Relaxed structures: P2/c MgWO4(110) on I-42d CuBSe2(110)

2 cells of MgWO4(110) on 2 of CuBSe2(110), with [1-10] along [1-10]; the film is strained by +1.8% and −1.8% in the plane and +0.1% along its normal. The learned potential PET-MAD placed the film on the substrate, for up to three pairs of terminations. DFT then relaxed up to 6 Å on each side of the interface, with the rest of the substrate held and the rest of the film rigid, and the same atoms of each slab alone.

The strained slab of P2/c MgWO4(110) alone (24 Mg, 96 O and 24 W atoms), relaxed in r2SCAN+rVV10:
144
Lattice="4.5623 5.8993 0 -7.6281 5.8993 0 0 0 35.84" pbc="T T F"
O 1.317 3.054 6.963
O -2.497 6.003 6.962
O -0.962 0.938 7.175
O -4.776 3.887 7.174
Mg 2.665 5.215 7.811
Mg -1.149 8.165 7.811
W 0.439 1.843 7.893
W -3.375 4.793 7.893
O -2.26 3.489 8.287
O -6.074 6.439 8.287
O 0.844 5.481 8.41
O -2.971 8.431 8.41
O 0.031 2.611 9.475
O 3.557 4.69 9.518
O -3.783 5.561 9.475
O -0.257 7.64 9.518
W 0.349 5.896 10.058
W -3.465 8.845 10.058
Mg -1.817 2.983 10.154
Mg -5.631 5.933 10.155
O -1.209 5.062 10.296
O 2.269 6.894 10.303
O -5.023 8.011 10.296
O -1.545 9.843 10.303
O 1.391 4.729 11.11
O -2.423 7.678 11.11
O 0.306 0.617 11.178
O -3.508 3.567 11.178
Mg 0.969 2.732 11.336
Mg -2.845 5.681 11.336
W 3.281 5.727 11.38
W -0.533 8.676 11.38
O 0.062 6.944 11.87
O -3.752 9.893 11.87
O -0.934 2.982 12.058
O -4.748 5.932 12.058
O 2.762 6.221 13.023
O -1.052 9.171 13.023
O 1.748 2.279 13.167
O -2.066 5.228 13.167
W -1.49 3.488 13.684
W -5.304 6.438 13.684
Mg 0.846 6.493 13.705
Mg -2.968 9.443 13.705
O -3.058 2.649 13.886
O 0.427 4.49 13.909
O -6.872 5.599 13.886
O -3.387 7.44 13.909
O -0.46 2.339 14.746
O -4.274 5.289 14.746
O 3.025 4.182 14.767
O -0.789 7.131 14.767
Mg 3.681 6.233 14.949
Mg -0.133 9.183 14.949
W 1.457 3.342 14.97
W -2.357 6.291 14.97
O -1.781 4.553 15.487
O -5.595 7.502 15.487
O 1.765 6.509 15.63
O -2.049 9.459 15.63
O 0.933 3.822 16.62
O -2.881 6.772 16.62
O 0.667 8.728 16.764
O -3.147 11.678 16.764
Mg -0.983 4.094 17.302
Mg -4.797 7.044 17.302
W 1.243 6.988 17.281
W -2.571 9.938 17.281
O -1.402 2.091 17.506
O -5.216 5.041 17.506
O -0.325 6.149 17.483
O -4.139 9.099 17.483
O 2.273 5.839 18.342
O -1.541 8.789 18.342
O 1.196 1.783 18.363
O -2.618 4.732 18.363
Mg 1.852 3.834 18.545
Mg -1.962 6.784 18.545
W -0.372 0.943 18.567
W -4.186 3.892 18.567
O 0.952 8.053 19.084
O -2.862 11.002 19.084
O -0.064 4.11 19.227
O -3.878 7.06 19.227
O -0.896 1.423 20.216
O -4.71 4.372 20.216
O -1.163 6.329 20.36
O -4.977 9.279 20.36
W -0.586 4.589 20.878
W -4.4 7.539 20.878
Mg 1.75 7.594 20.898
Mg -2.064 10.544 20.898
O -2.154 3.75 21.08
O 1.331 5.591 21.102
O -5.968 6.7 21.08
O -2.483 8.541 21.102
O 0.444 3.44 21.939
O -3.37 6.39 21.939
O 3.929 5.283 21.96
O 0.115 8.232 21.96
Mg 0.023 1.435 22.142
Mg -3.791 4.384 22.142
W 2.361 4.443 22.164
W -1.453 7.392 22.164
O -0.877 5.653 22.68
O -4.691 8.603 22.68
O -1.893 1.711 22.823
O -5.707 4.66 22.823
O 1.808 4.948 23.79
O -2.006 7.898 23.79
O -3.006 3.933 23.975
O -6.82 6.882 23.975
W -2.411 2.198 24.47
W -6.225 5.148 24.47
Mg -0.092 5.198 24.509
Mg -3.906 8.147 24.509
O -0.517 3.2 24.739
O -4.331 6.15 24.739
O 0.565 7.307 24.665
O -3.249 10.257 24.665
O 2.087 2.869 25.549
O -1.727 5.819 25.549
O 3.165 6.931 25.54
O -0.649 9.88 25.54
Mg 2.69 4.938 25.695
Mg -1.124 7.887 25.695
W 0.531 2.031 25.779
W -3.283 4.981 25.779
O -2.679 3.235 26.322
O -6.494 6.184 26.322
O 0.843 5.32 26.361
O -2.971 8.269 26.361
O 0.039 2.434 27.431
O -3.775 5.383 27.431
O 3.123 4.431 27.567
O -0.691 7.381 27.567
W 0.433 6.082 27.948
W -3.381 9.032 27.948
Mg -1.782 2.705 28.017
Mg -5.596 5.654 28.017
O 1.831 6.995 28.657
O -1.983 9.945 28.657
O -0.441 4.856 28.858
O -4.255 7.806 28.858

The interface (20 B, 20 Cu, 24 Mg, 96 O, 40 Se and 24 W atoms), relaxed in r2SCAN+rVV10:
224
Lattice="4.5623 5.8993 0 -7.6281 5.8993 0 0 0 56" pbc="T T F"
Se -0.866 0.95 7.228
Se -2.399 6.85 7.228
Se 1.321 3.395 7.882
Se -0.212 9.294 7.882
B -0.532 2.562 8.227
Cu -4.202 5.713 8.159
Cu 1.894 5.713 8.159
B -2.066 8.461 8.227
Cu -0.129 0.221 9.392
Se -1.758 3.617 9.424
Cu -1.662 6.121 9.392
Se -3.291 9.516 9.424
B -3.735 2.938 9.603
B -5.268 8.837 9.603
Se -5.447 6.767 9.81
Se 0.648 6.767 9.81
Se -4.629 3.819 11.303
Se 1.467 3.819 11.303
Cu -0.732 2.962 11.484
B -4.588 5.894 11.482
B 1.508 5.894 11.482
Cu -2.265 8.861 11.484
Se -2.596 6.506 11.617
Se 3.499 6.506 11.617
Se -5.639 6.501 13.161
Se 0.456 6.501 13.161
B 0 0 13.333
Cu -3.814 2.95 13.333
Cu 2.281 2.95 13.333
B -1.533 5.899 13.333
Se -1.615 3.823 13.505
Se -3.148 9.722 13.505
Se -0.848 0.874 15.026
Se -2.381 6.773 15.026
B -0.766 2.95 15.198
Cu -4.58 5.899 15.198
Cu 1.515 5.899 15.198
B -2.299 8.849 15.198
Se 1.222 3.551 15.37
Se -0.311 9.45 15.37
Se -1.825 3.551 16.89
Se -3.358 9.45 16.89
Cu 0 0 17.062
B -3.814 2.95 17.062
B 2.281 2.95 17.062
Cu -1.533 5.899 17.062
Se -5.429 6.773 17.234
Se 0.666 6.773 17.234
Se -4.662 3.823 18.755
Se 1.433 3.823 18.755
Cu -0.766 2.95 18.927
B -4.58 5.899 18.927
B 1.515 5.899 18.927
Cu -2.299 8.849 18.927
Se -2.592 6.501 19.099
Se 3.504 6.501 19.099
Se -5.637 6.498 20.64
Se 0.457 6.51 20.634
Cu -3.748 2.961 20.76
B -1.544 5.901 20.793
Cu -5.346 8.846 20.824
B -3.068 11.79 20.786
Se -1.559 3.828 20.962
Se -3.146 9.715 20.951
Se -0.831 0.88 22.46
Se -2.42 6.761 22.475
B -0.647 2.968 22.654
Cu 1.458 5.974 22.747
B -2.302 8.836 22.657
Cu -4.693 6.002 22.827
Se -0.292 9.509 22.765
Se 1.313 3.586 22.906
B 1.009 8.535 23.913
Cu -7.232 5.74 24.163
Se -1.73 3.462 24.326
Cu -1.257 5.861 24.294
Se -3.205 9.351 24.432
B -5.295 8.742 24.655
Se 0.798 6.888 24.84
Se -5.348 6.731 25
O 1.856 3.472 25.849
O -2.079 6.157 26.074
O 0.75 5.552 27.216
O -3.01 8.48 27.244
W 1.391 3.899 27.55
W -2.469 6.767 27.632
Mg -0.885 0.938 27.844
O -0.17 2.927 27.763
O 3.248 4.862 27.863
O -4.034 5.832 27.94
O -0.563 7.803 27.934
Mg -4.744 3.887 27.979
O 2.02 7.523 28.661
O -5.214 8.579 28.655
O -1.834 10.507 28.699
O -1.369 5.615 28.754
W 0.474 6.588 28.971
W -3.348 9.517 28.954
Mg -1.63 3.653 29.081
Mg -5.499 6.632 29.097
O 1.084 4.854 29.49
O 0.145 0.951 29.636
O -2.755 7.853 29.591
O -3.63 3.852 29.67
O 0.036 7.093 30.642
O -3.825 10.063 30.611
O -0.947 3.127 30.829
O -4.771 6.069 30.829
W -0.374 1.372 31.328
W -4.185 4.325 31.335
Mg 1.923 4.384 31.301
Mg -1.876 7.334 31.328
O 1.531 2.373 31.54
O 2.606 6.469 31.495
O -1.204 9.417 31.5
O -2.286 5.329 31.556
O -3.166 3.169 32.385
O 0.319 5.011 32.406
O -6.98 6.119 32.385
O -3.495 7.961 32.406
W -1.248 4.171 32.61
W -5.062 7.121 32.61
Mg 0.976 7.063 32.588
Mg -2.838 10.013 32.588
O -0.673 2.433 33.127
O -4.487 5.382 33.127
O 2.874 4.389 33.27
O -0.94 7.339 33.27
O -1.773 4.652 34.259
O -5.587 7.601 34.259
O 1.775 6.608 34.403
O -2.039 9.558 34.403
Mg 0.126 1.974 34.941
Mg -3.688 4.924 34.941
W 2.352 4.868 34.921
W -1.462 7.818 34.921
O 0.784 4.029 35.123
O 4.269 5.87 35.145
O -3.03 6.979 35.123
O 0.455 8.82 35.145
O -1.51 2.612 36.003
O -5.324 5.562 36.003
O -0.432 6.669 35.982
O -4.247 9.619 35.982
Mg -0.853 4.664 36.185
Mg -4.668 7.613 36.185
W 1.485 7.672 36.206
W -2.329 10.621 36.206
O 2.061 5.933 36.723
O -1.754 8.882 36.723
O 1.045 1.99 36.866
O -2.769 4.94 36.866
O 0.961 8.152 37.856
O -2.853 11.101 37.856
O -0.054 4.209 38
O -3.868 7.159 38
W 0.522 2.469 38.517
W -3.291 5.419 38.517
Mg 2.859 5.474 38.538
Mg -0.955 8.424 38.538
O -1.045 1.63 38.719
O 2.44 3.471 38.742
O -4.859 4.58 38.719
O -1.374 6.421 38.742
O -2.262 4.27 39.578
O 1.223 6.112 39.599
O -6.076 7.22 39.578
O -2.591 9.062 39.599
Mg -2.683 2.264 39.781
Mg -6.497 5.214 39.781
W -0.344 5.272 39.803
W -4.158 8.222 39.803
O 0.231 3.534 40.32
O -3.583 6.483 40.32
O 3.778 5.49 40.463
O -0.036 8.44 40.463
O -0.868 5.753 41.453
O -4.683 8.702 41.453
O -1.883 1.81 41.596
O -5.697 4.76 41.596
Mg 1.03 3.075 42.135
Mg -2.784 6.025 42.135
W 3.256 5.969 42.114
W -0.558 8.919 42.114
O 0.611 1.072 42.338
O -3.203 4.022 42.338
O 1.688 5.13 42.316
O -2.126 8.08 42.316
O -0.598 3.669 43.219
O -4.412 6.619 43.219
O 0.476 7.76 43.158
O -3.338 10.71 43.158
W -2.178 2.868 43.38
W -5.992 5.818 43.38
Mg 0.076 5.75 43.429
Mg -3.738 8.7 43.429
O 2.964 7.021 43.887
O -0.85 9.97 43.887
O 2.006 3.029 44.111
O -1.808 5.979 44.111
O -2.74 3.314 45.04
O -6.554 6.264 45.04
O 0.961 5.249 45.163
O -2.853 8.199 45.163
Mg 3.629 6.481 45.654
Mg -0.185 9.43 45.654
W 1.566 3.603 45.773
W -2.248 6.553 45.773
O 0.045 2.599 46.047
O 3.396 4.535 46.047
O -3.769 5.549 46.047
O -0.418 7.485 46.047
Mg -1.619 3.344 46.695
Mg -5.433 6.294 46.695
O -1.226 5.304 46.856
O 2.233 7.285 46.912
O -5.04 8.253 46.856
O -1.58 10.235 46.912
W 0.637 6.335 47.241
W -3.177 9.284 47.241
O 1.204 4.626 47.554
O -2.61 7.575 47.554
O 0.218 6.944 48.767
O -3.596 9.894 48.767

The strained slab of P2/c MgWO4(110) alone (24 Mg, 96 O and 24 W atoms), relaxed in r2SCAN+rVV10:
144
Lattice="4.5623 5.8993 0 -7.6281 5.8993 0 0 0 35.84" pbc="T T F"
O 1.823 3.219 6.511
O -1.991 6.168 6.511
O 0.829 5.531 7.718
O -2.986 8.48 7.719
W 1.398 3.822 8.037
W -2.416 6.772 8.037
O -0.195 2.872 8.367
O 3.252 4.844 8.428
O -4.009 5.822 8.367
O -0.562 7.794 8.428
Mg -0.915 0.91 8.566
Mg -4.729 3.86 8.567
O -1.362 5.608 9.232
O 1.983 7.545 9.229
O -5.176 8.558 9.232
O -1.831 10.495 9.229
W 0.461 6.538 9.504
W -3.353 9.488 9.504
Mg -1.605 3.662 9.625
Mg -5.419 6.612 9.625
O 1.067 4.895 10.116
O -2.746 7.845 10.116
O 0.204 0.936 10.238
O -3.61 3.886 10.238
O 0.021 7.121 11.164
O -3.793 10.07 11.164
O -0.935 3.134 11.392
O -4.75 6.083 11.392
W -0.353 1.387 11.899
W -4.168 4.337 11.899
Mg 1.952 4.398 11.853
Mg -1.862 7.347 11.853
O 1.55 2.393 12.121
O -2.265 5.342 12.121
O 2.628 6.487 12.064
O -1.186 9.436 12.064
O -3.145 3.183 12.946
O -6.959 6.133 12.946
O 0.34 5.025 12.967
O -3.474 7.975 12.967
Mg 0.997 7.077 13.149
Mg -2.818 10.026 13.149
W -1.227 4.185 13.171
W -5.041 7.135 13.171
O -0.652 2.446 13.688
O -4.466 5.396 13.688
O 2.895 4.403 13.831
O -0.919 7.353 13.831
O -1.752 4.666 14.82
O -5.566 7.615 14.82
O 1.796 6.622 14.964
O -2.018 9.572 14.964
Mg 0.147 1.988 15.503
Mg -3.667 4.938 15.503
W 2.372 4.882 15.482
W -1.442 7.832 15.482
O 0.805 4.043 15.684
O 4.29 5.884 15.706
O -3.009 6.993 15.684
O 0.476 8.834 15.706
O -0.412 6.683 16.543
O -4.226 9.633 16.543
O -1.489 2.626 16.564
O -5.303 5.576 16.564
Mg -0.833 4.678 16.746
Mg -4.647 7.627 16.746
W 1.506 7.685 16.768
W -2.308 10.635 16.768
O 2.081 5.947 17.285
O -1.733 8.896 17.285
O 1.066 2.004 17.427
O -2.748 4.954 17.427
O 0.981 8.166 18.417
O -2.833 11.115 18.417
O -0.033 4.223 18.561
O -3.847 7.173 18.561
W 0.543 2.483 19.078
W -3.271 5.433 19.078
Mg 2.88 5.488 19.099
Mg -0.934 8.438 19.099
O -1.024 1.644 19.28
O 2.461 3.485 19.303
O -4.839 4.594 19.28
O -1.353 6.435 19.303
O -2.241 4.284 20.139
O -6.055 7.233 20.139
O 1.244 6.126 20.161
O -2.57 9.076 20.161
Mg -2.662 2.278 20.342
Mg -6.476 5.228 20.342
W -0.323 5.286 20.364
W -4.137 8.236 20.364
O 0.252 3.547 20.881
O -3.562 6.497 20.881
O 3.799 5.504 21.024
O -0.015 8.454 21.024
O -0.848 5.766 22.014
O -4.662 8.716 22.014
O -1.862 1.824 22.158
O -5.676 4.773 22.158
Mg 1.051 3.089 22.696
Mg -2.763 6.038 22.696
W 3.277 5.983 22.675
W -0.538 8.933 22.675
O 0.631 1.086 22.899
O -3.183 4.035 22.899
O 1.709 5.144 22.877
O -2.105 8.094 22.877
O 0.497 7.774 23.72
O -3.317 10.723 23.72
O -0.577 3.683 23.78
O -4.391 6.632 23.78
W -2.157 2.882 23.941
W -5.971 5.832 23.941
Mg 0.097 5.764 23.99
Mg -3.717 8.713 23.99
O 2.985 7.034 24.448
O -0.829 9.984 24.448
O 2.027 3.043 24.672
O -1.787 5.992 24.672
O -2.719 3.328 25.601
O -6.533 6.278 25.601
O 0.981 5.263 25.724
O -2.833 8.213 25.724
Mg 3.65 6.495 26.215
Mg -0.164 9.444 26.215
W 1.587 3.617 26.334
W -2.227 6.567 26.334
O 0.066 2.613 26.608
O 3.417 4.549 26.608
O -3.748 5.563 26.608
O -0.398 7.499 26.608
Mg -1.598 3.358 27.256
Mg -5.412 6.308 27.256
O -1.205 5.317 27.417
O -5.019 8.267 27.417
O 2.254 7.299 27.473
O -1.56 10.249 27.473
W 0.658 6.348 27.802
W -3.156 9.298 27.802
O 1.225 4.64 28.115
O -2.589 7.589 28.115
O 0.239 6.958 29.328
O -3.575 9.908 29.328
